Relaxed structures: amorphous Hf30Ta29Al25Sc16 oxide

A learned potential made each cell by melting and quenching, and DFT then relaxed it at 0 K.

A cell of the glass, with its volume free (Al9Hf10O66Sc5Ta10), relaxed in r2SCAN+rVV10:
100
Lattice="10.7539 0 0 0 10.7539 0 0 0 10.7539" pbc="T T T"
Hf 1.887 5.266 0.011
Al 2.86 7.854 0.029
O 6.924 9.021 0.009
O 3.691 6.121 0.419
Al 0.263 9.927 0.352
O 1.291 0.928 0.599
Hf 7.651 2.688 0.625
O 1.246 7.048 0.719
Al 5.437 5.73 0.892
O 8.487 6.53 1.07
O 6.816 4.543 1.199
O 5.885 1.979 1.333
Al 7.418 7.948 1.319
O 5.808 7.293 1.738
Ta 1.798 2.365 1.825
O 3.159 8.396 1.786
O 9.125 3.524 1.879
O 2.002 4.34 1.879
O 0.521 9.423 1.981
O 8.121 1.161 2.119
O 4.651 4.632 2.348
O 5.569 10.132 2.311
Al 1.503 7.957 2.361
O 3.47 2.189 2.49
Al 5.054 2.917 2.514
Ta 8.397 5.16 2.598
O 8.231 8.709 2.617
Al 6.511 0.752 2.765
O 0.498 2.238 3.101
Hf 4.78 8.606 3.068
O 1.642 6.39 3.215
Sc 9.305 2.016 3.434
Ta 3.102 5.249 3.367
O 9.883 5.8 3.436
Al 0.642 10.088 3.611
O 2.132 0.291 3.685
O 7.052 5.829 3.76
O 5.865 2.11 3.867
O 9.769 10.549 4.034
O 8.1 3.534 4.143
O 4.138 6.721 4.132
O 1.249 8.539 4.147
Ta 8.385 9.241 4.355
O 7.123 10.727 4.444
O 6.317 8.249 4.54
O 2.807 4.228 4.804
Sc 0.364 6.728 4.787
O 4.329 9.845 4.95
Hf 5.861 6.334 5.219
O 9.542 7.872 5.176
Ta 2.775 0.12 5.43
Ta 6.962 2.785 5.492
O 8.991 1.725 5.612
O 5.671 4.159 5.565
O 0.848 0.177 5.922
O 3.345 1.695 6.1
Hf 6.105 9.949 6.216
O 7.867 9.052 6.326
O 10.237 5.608 6.402
O 1.833 6.83 6.417
O 6.23 1.271 6.596
Sc 3.611 3.734 6.696
Ta 10.218 1.068 6.823
O 7.08 6.24 6.786
Hf 8.829 7.219 7.045
O 7.704 3.55 7.124
O 4.448 5.773 7.058
O 5.242 8.227 7.12
O 2.837 9.63 7.202
Hf 3.393 7.43 7.506
O 1.912 4.216 7.64
Ta 0.809 5.749 7.764
O 9.321 10.619 7.823
O 10.225 2.635 7.978
O 4.921 3.356 8.163
Hf 6.272 4.897 8.204
O 10.498 7.43 8.216
O 6.421 10.151 8.348
O 1.27 0.879 8.503
Al 8.745 3.702 8.63
Sc 5.95 1.585 8.703
O 8.551 5.475 8.689
O 8.035 8.042 8.749
Ta 2.724 10.412 8.935
O 2.359 6.592 9.03
Hf 6.018 8.25 9.132
O 4.108 0.754 9.29
O 3.941 8.578 9.447
O 7.07 3.443 9.475
O 0.215 5.292 9.608
Hf 8.345 10.089 9.582
O 5.882 6.235 9.745
Ta 0.256 1.99 9.829
O 7.451 1.071 10.014
Sc 9.555 6.866 10.007
O 9.491 3.053 10.184
O 1.758 9.354 10.236
O 9.985 0.47 10.36
O 1.579 3.167 10.607
O 9.685 8.84 10.582

A cell of the glass, with its volume free (Al8Hf10O66Sc6Ta10), relaxed in r2SCAN+rVV10:
100
Lattice="10.5525 0 0 0 10.5525 0 0 0 10.5525" pbc="T T T"
O 8.022 2.425 0.01
O 5.376 5.662 0.029
O 3.173 0.519 0.082
O 4.155 8.077 0.208
O 0.588 5.781 0.268
O 9.369 7.691 0.306
O 1.527 8.22 0.34
O 0.405 1.886 0.518
O 5.619 2.238 0.614
O 2.791 3.148 0.777
O 6.812 7.609 1.039
Ta 8.037 9.113 0.951
O 7.076 0.205 1.127
O 2.842 5.844 1.218
Al 0.266 7.288 1.215
Hf 2.763 9.508 1.293
Al 7.504 5.919 1.577
Al 7.415 2.007 1.667
O 7.144 4.013 1.742
Hf 4.044 1.924 1.771
Sc 4.568 6.649 1.872
O 0.426 3.875 1.95
O 1.186 10.504 2.186
Ta 0.524 1.693 2.394
O 9.097 6.114 2.465
O 4.076 0.016 2.64
O 9.055 1.339 2.6
O 4.46 3.76 2.567
Sc 2.55 4.375 2.714
O 8.646 9.159 2.744
O 3.405 8.193 2.835
O 6.241 6.059 2.883
O 0.69 7.652 2.885
O 2.269 2.241 3.028
O 6.291 1.966 3.108
Ta 9.753 4.661 3.578
Hf 6.108 4.226 3.656
O 3.641 5.916 3.768
Al 8.713 0.114 3.942
O 1.149 5.386 4.013
O 0.036 2.909 4.141
O 8.123 3.907 4.079
Ta 2.17 7.11 4.121
Sc 9.49 7.78 4.149
Al 3.968 9.461 4.147
O 6.982 10.267 4.523
O 10.07 9.743 4.713
Ta 5.772 1.269 4.828
O 2.35 9.072 4.831
O 5.016 3.042 5.049
O 9.51 5.738 5.133
O 4.994 8.283 5.132
O 4.333 0.259 5.261
O 8.98 1.315 5.306
O 7.832 7.61 5.262
O 0.412 7.698 5.635
O 6.106 5.253 5.664
O 1.209 0.948 5.784
Al 6.621 8.781 5.757
Ta 0.085 2.36 5.968
O 2.569 6.72 5.99
Ta 0.921 9.553 6.094
O 6.659 1.837 6.433
Hf 4.511 6.543 6.45
O 1.223 3.817 6.612
Sc 0.636 5.889 6.608
Hf 7.778 6.1 6.672
Al 8.159 1.042 6.861
O 7.637 9.78 6.869
Hf 5.506 3.527 7.057
O 3.869 4.69 7.1
O 6.181 7.503 7.29
O 3.725 2.228 7.468
O 9.525 2.178 7.485
O 9.412 5.213 7.475
O 10.207 9.726 7.555
O 2.234 9.992 7.609
Al 2.569 3.586 7.814
O 6.667 4.951 8.136
O 8.553 7.406 8.226
O 0.872 6.746 8.44
O 3.965 7.028 8.418
Ta 8.622 9.302 8.523
O 4.825 0.06 8.645
O 7.995 0.733 8.604
Ta 3.119 0.759 8.602
O 5.93 2.649 8.799
O 1.737 2.288 8.93
O 2.334 4.702 9.215
Hf 9.642 5.933 9.361
Sc 9.559 1.795 9.539
O 10.099 3.843 9.542
Hf 5.666 7.397 9.516
O 6.923 9.085 9.617
Sc 6.313 0.847 9.737
Hf 2.474 6.681 9.833
Hf 6.562 3.997 10.164
O 9.287 10.087 10.217
O 7.997 5.483 10.433
Ta 1.178 3.764 10.542

A cell of the glass, with its volume free (Al9Hf11O68Sc5Ta10), relaxed in r2SCAN+rVV10:
103
Lattice="10.8665 0 0 0 10.8665 0 0 0 10.8665" pbc="T T T"
Sc 4.955 1.236 0.224
O 6.977 8.978 0.31
O 0.171 3.118 0.813
Al 3.506 9.755 0.945
Hf 8.358 10.586 0.903
O 8.77 1.797 1.049
Ta 2.154 3.096 0.992
O 4.172 3.194 1.006
O 6.843 4.072 1.025
O 1.783 9.755 0.988
O 4.097 8.148 1.129
Ta 6.183 7.487 1.181
O 10.376 10.629 1.269
O 0.519 6.844 1.369
O 6.597 0.784 1.491
O 2.134 1.43 1.705
Al 5.24 4.36 1.784
O 7.618 6.536 1.891
O 4.43 10.854 1.931
O 4.856 6.005 2.171
Sc 7.368 2.467 2.445
O 1.695 4.338 2.413
Hf 1.074 10.668 2.676
Al 0.971 5.947 2.797
O 8.17 9.813 2.81
O 5.842 8.428 2.947
Sc 10.534 3.397 2.965
Hf 3.88 7.592 3.121
Hf 6.034 10.465 3.155
O 0.026 1.446 3.316
O 5.717 3.554 3.275
O 8.61 3.635 3.351
O 10.332 5.447 3.449
O 2.755 9.355 3.438
O 10.805 9.117 3.452
Sc 8.315 5.608 3.575
O 2.213 6.675 3.744
O 7.044 1.217 4.049
Ta 9.269 9.148 4.441
O 4.818 10.462 4.727
O 1.685 0.376 4.828
O 8.56 7.288 4.85
O 6.579 5.647 4.878
O 9.593 0.125 5.092
Al 0.166 1.286 5.102
O 10.81 3.148 5.143
Ta 5.209 3.895 5.13
O 4.492 7.654 5.092
O 3.707 4.908 5.286
O 7.286 9.499 5.273
Ta 3.098 10.07 5.287
O 4.446 2.236 5.369
Sc 2.622 6.494 5.73
Hf 7.696 0.561 5.781
Hf 6.445 7.418 5.761
O 2.31 8.574 6.147
O 10.134 8.702 6.186
O 0.618 6.598 6.277
O 9.186 5.03 6.441
Ta 10.097 3.394 6.846
Ta 9.632 6.905 6.755
O 6.162 0.982 6.898
O 0.07 1.463 6.913
O 8.462 2.308 6.928
O 6.005 3.721 6.878
O 3.573 0.031 7.073
Al 4.435 1.646 7.081
O 5.538 6.475 7.363
O 7.922 7.786 7.443
O 3.243 2.938 7.513
O 8.572 10.663 7.755
O 2.587 6.295 7.906
Hf 1.315 8.058 7.869
Al 10.292 0.282 8.002
O 0.625 4.043 7.962
Al 5.906 4.767 8.265
O 0.558 9.867 8.334
Hf 7.09 1.736 8.545
O 10.362 6.889 8.549
Ta 2.516 4.158 8.637
O 3.167 8.714 8.631
O 5.645 9.076 8.569
Al 4.231 10.243 8.656
O 5.006 1.239 8.901
O 7.451 5.483 8.899
Hf 4.404 7.139 8.851
Hf 7.632 9.228 8.971
O 4.288 4.96 9.056
O 8.954 3.001 9.488
O 6.387 3.344 9.468
O 10.533 0.859 9.692
O 7.357 0.307 9.907
O 2.358 2.781 9.962
O 1.114 7.988 9.985
O 9.277 9.226 10.248
Ta 7.914 4.424 10.309
O 3.849 10.591 10.342
O 1.688 5.159 10.357
O 5.658 6.744 10.391
Hf 0.34 9.849 10.441
Ta 0.277 6.33 10.493
Al 9.978 2.158 10.713
O 9.478 5.394 10.789

A cell of the glass, with its volume free (Al8Hf10O66Sc6Ta10), relaxed in r2SCAN+rVV10:
100
Lattice="10.7096 0 0 0 10.7096 0 0 0 10.7096" pbc="T T T"
O 2.087 0.701 0.036
O 0.329 3.626 0.06
Hf 8.707 8.562 0.256
O 3.038 8.782 0.284
Al 1.577 9.775 0.56
Hf 7.035 0.616 0.748
O 10.491 9.602 0.654
Hf 1.89 2.516 0.834
O 3.501 3.924 0.779
Ta 4.91 9.051 0.805
O 8.761 1.541 1.203
O 5.952 2.286 1.2
Ta 6.803 5.577 1.21
O 8.039 7.06 1.419
Sc 9.669 3.462 1.451
O 5.535 7.43 1.738
O 8.326 9.836 1.867
O 5.875 10.242 2.049
O 0.344 2.05 2.123
Hf 10.111 0.225 2.223
Ta 4.679 3.164 2.157
O 7.83 4.177 2.277
O 1.417 10.235 2.317
O 0.262 4.929 2.354
O 5.465 4.955 2.443
O 3.217 2.033 2.47
O 3.818 9.01 2.562
Al 4.316 7.467 3.332
O 0.755 7.627 3.347
Sc 7.11 8.899 3.294
O 3.178 6.125 3.386
Ta 1.216 5.798 3.616
Al 7.302 3.377 3.821
Hf 2.636 10.041 3.907
O 5.497 2.846 3.982
O 7.9 1.776 4.12
O 9.799 10.047 4.099
O 8.289 7.503 4.318
O 1.987 4.139 4.373
O 5.768 7.703 4.408
O 1.583 0.993 4.597
Hf 10.127 8.056 4.779
O 3.521 8.402 4.899
O 4.23 0.151 4.964
O 8.034 4.508 4.98
O 6.819 9.953 4.988
O 10.534 5.917 5.101
O 10.368 2.651 5.206
Al 4.83 1.774 5.298
Sc 3.754 4.871 5.43
O 1.227 9.274 5.429
Al 7.431 0.815 5.476
Ta 1.642 2.639 5.529
O 5.577 5.263 5.466
Sc 10.624 0.351 5.676
Hf 7.091 6.389 5.663
O 3.555 2.807 5.835
O 2.392 6.343 5.919
Hf 5.206 9.111 6.008
Hf 9.634 4.256 6.153
Al 2.367 8.127 6.228
O 6.104 1.511 6.482
O 8.757 0.59 6.583
O 1.031 4.178 6.825
O 9.581 8.267 6.754
O 6.311 7.649 7.047
O 1.257 1.8 7.187
O 8.321 5.581 7.298
O 1.137 7.548 7.493
O 3.562 8.559 7.455
O 3.546 4.843 7.571
O 0.121 10.509 7.621
Ta 1.822 5.759 7.731
O 9.301 2.927 7.803
O 6.06 9.95 7.829
O 3.68 0.631 7.941
Ta 10.5 8.772 8.324
Ta 9.058 1.014 8.449
Ta 5.362 0.972 8.57
O 0.005 5.316 8.6
Sc 1.849 0.616 8.711
Sc 0.442 3.228 8.815
Al 6.391 8.433 8.755
O 5.222 2.844 8.922
Ta 8.915 5.899 9.108
O 8.98 9.762 9.135
Al 3.159 8.159 9.23
O 2.687 6.379 9.349
O 7.658 7.304 9.341
O 1.539 9.258 9.267
O 7.422 1.204 9.392
O 2.394 3.008 9.411
O 10.554 1.383 9.499
Hf 4.08 4.303 9.499
O 4.912 8.107 9.691
O 10.063 7.428 9.754
O 5.064 0.233 10.324
O 5.699 5.246 10.445
O 8.385 4.846 10.546
O 6.858 9.318 10.549

A cell of the glass, with its volume free (Al9Hf10O66Sc5Ta10), relaxed in r2SCAN+rVV10:
100
Lattice="10.6071 0 0 0 10.6071 0 0 0 10.6071" pbc="T T T"
O 3.042 1.356 0.098
Hf 9.41 1.464 0.225
Sc 6.276 9.757 0.236
Ta 2.359 3.214 0.311
Hf 5.717 4.518 0.525
O 3.451 9.505 0.61
O 0.741 1.849 0.735
O 2.103 7.07 0.708
O 7.562 0.531 0.774
O 7.297 5.846 0.83
Hf 1.623 0 1.213
Ta 3.859 7.668 1.154
O 10.132 10.211 1.229
Ta 0.336 6.298 1.275
O 1.387 4.589 1.468
O 5.786 2.803 1.72
O 4.662 5.829 1.674
O 5.782 8.535 1.72
O 8.626 2.504 1.806
Al 7.087 1.566 2.169
O 3.281 3.384 2.177
O 9.653 7.578 2.166
O 9.681 5.085 2.321
O 5.543 0.457 2.511
Sc 8.018 6.201 2.638
O 1.367 9.014 2.561
O 2.669 0.788 2.854
Al 9.616 3.42 2.868
Ta 4.326 1.947 2.985
Ta 9.896 9.41 2.96
O 0.628 2.837 3.181
O 1.487 6.319 3.202
O 3.744 7.687 3.156
Al 6.24 9.199 3.272
O 8.033 9.66 3.43
Ta 1.888 4.382 3.475
O 6.698 4.839 3.454
O 10.558 0.383 3.703
Sc 5.027 6.007 3.683
O 7.501 1.625 3.946
Al 1.367 1.426 4.013
O 6.588 7.432 3.958
Ta 1.989 8.032 4.137
O 2.713 2.637 4.448
O 5.155 2.623 4.497
O 8.973 3.702 4.452
O 3.416 5.187 4.609
O 0.078 8.409 4.605
O 5.847 9.962 4.827
Hf 7.041 3.477 5.009
O 0.771 4.63 4.966
O 2.935 9.379 5.005
Hf 7.673 0.175 5.365
O 8.943 6.305 5.405
O 1.425 0.953 5.741
Al 9.729 4.687 5.758
Al 4.444 9.569 5.828
O 1.814 7.038 5.938
Hf 7.091 7.126 5.973
O 6.133 5.145 6.088
O 8.333 8.783 6.111
Al 2.624 5.456 6.203
O 5.069 7.949 6.185
O 9.296 0.822 6.421
O 6.946 1.885 6.422
Sc 3.165 2.201 6.38
Hf 10.372 7.422 6.479
O 4.342 0.495 6.713
O 8.375 3.999 6.772
O 2.297 3.903 6.96
O 0.056 5.417 7.208
Ta 0.445 0.616 7.288
O 0.114 9.342 7.323
O 0.045 2.571 7.526
O 4.797 2.93 7.516
O 3.931 5.739 7.505
O 6.946 10.328 7.484
Al 5.357 4.603 7.673
Ta 5.769 1.24 7.94
Hf 8.608 2.423 7.932
Al 0.864 4.055 7.968
O 6.685 7.263 7.952
O 2.206 1.116 8.128
Hf 4.679 7.449 8.148
O 9.228 7.411 8.143
O 3.388 8.971 8.104
Hf 8.596 9.332 8.206
O 9.477 0.492 8.927
O 6.894 2.152 9.09
O 6.245 4.988 9.164
Ta 3.061 10.427 9.289
O 5.079 0.107 9.404
O 1.395 4 9.578
Sc 7.933 6.573 9.598
O 9.235 3.06 9.687
O 7.702 8.687 9.897
O 1.378 9.932 9.896
O 4.851 7.473 10.138
O 3.989 3.932 10.289
O 9.927 6.232 10.401

A cell of the glass, with its volume free (Al8Hf10O66Sc6Ta10), relaxed in r2SCAN+rVV10:
100
Lattice="10.7136 0 0 0 10.7136 0 0 0 10.7136" pbc="T T T"
O 2.874 8.957 0.144
O 7.481 0.422 0.172
O 7.191 5.319 0.305
O 3.626 0.865 0.446
O 9.361 2.451 0.403
O 4.349 5.161 0.627
O 1.184 0.53 0.725
O 5.333 7.689 0.907
O 7.841 8.072 0.917
Ta 0.898 9.444 0.87
Hf 5.534 1.316 0.989
O 1.661 3.057 1.145
Ta 8.398 6.33 1.142
O 10.085 5.123 1.206
O 1.06 7.301 1.213
O 9.838 9.617 1.311
Al 2.465 1.508 1.554
Ta 10.614 3.248 1.602
O 5.534 10.076 1.661
Sc 8.734 0.53 1.768
O 7.091 1.837 2.286
O 4.09 2.4 2.324
Al 5.006 8.581 2.362
Hf 4.138 4.488 2.57
O 10.151 1.662 2.681
O 2.369 5.361 2.813
O 1.521 9.422 2.762
O 7.841 5.837 2.917
O 3.575 7.846 2.99
Hf 1.65 7.317 3.19
O 2.251 1.006 3.34
O 0.269 3.711 3.468
O 6.119 3.707 3.615
O 7.885 10.663 3.593
O 5.076 5.926 3.703
O 8.709 8.208 3.923
O 5.94 8.529 3.868
Al 3.591 1.9 4.142
O 0.153 6.134 4.176
Hf 7.036 1.859 4.255
Al 10.501 2.217 4.387
O 5.139 1.017 4.492
O 3.317 3.609 4.464
Ta 6.778 5.287 4.451
Ta 1.609 10.217 4.645
O 0.592 8.503 4.704
Hf 1.597 4.654 4.759
Ta 7.414 9.334 4.861
O 8.845 2.359 5.005
Hf 4.375 7.506 5.009
O 3.441 9.424 4.97
O 0.109 0.553 5.127
O 2.524 6.617 5.076
Ta 9.75 7.295 5.239
O 8.551 5.707 5.506
O 2.883 0.977 5.759
O 0.736 3.022 5.758
Al 4.534 10.603 5.759
O 6.053 6.547 5.864
O 7.486 0.331 5.963
O 6.831 3.916 5.96
O 8.339 8.396 6.304
O 5.734 9.261 6.291
Sc 9.222 1.296 6.787
O 1.456 5.13 6.839
O 1.539 9.43 6.762
O 3.929 7.433 7.028
Sc 1.959 7.102 7.137
O 10.514 7.256 7.058
O 4.898 0.894 7.206
Ta 7.967 4.689 7.286
Al 3.268 1.416 7.492
O 9.508 3.667 7.505
Ta 0.918 3.501 7.744
O 9.653 10.112 7.669
Hf 5.875 7.483 7.773
Sc 6.557 0.056 7.895
O 0.358 1.526 7.957
O 2.694 2.951 7.984
O 7.744 6.471 7.97
O 7.883 1.475 8.235
Ta 0.758 10.334 8.179
Sc 9.105 8.119 8.294
O 2.667 0.201 8.654
O 7.227 8.918 8.745
O 7.004 4.067 8.779
O 5.191 6.062 9.098
O 2.122 6.699 9.247
O 4.782 8.589 9.276
O 0.567 4.291 9.438
O 0.465 9.106 9.582
O 5.425 0.159 9.74
Sc 7.777 2.417 9.922
Al 3.719 10.259 9.943
O 9.518 6.846 10.018
Al 5.769 4.677 10.13
Hf 0.536 6.067 10.351
Hf 3.859 7.087 10.354
O 5.894 2.955 10.635
Hf 6.462 9.221 10.663
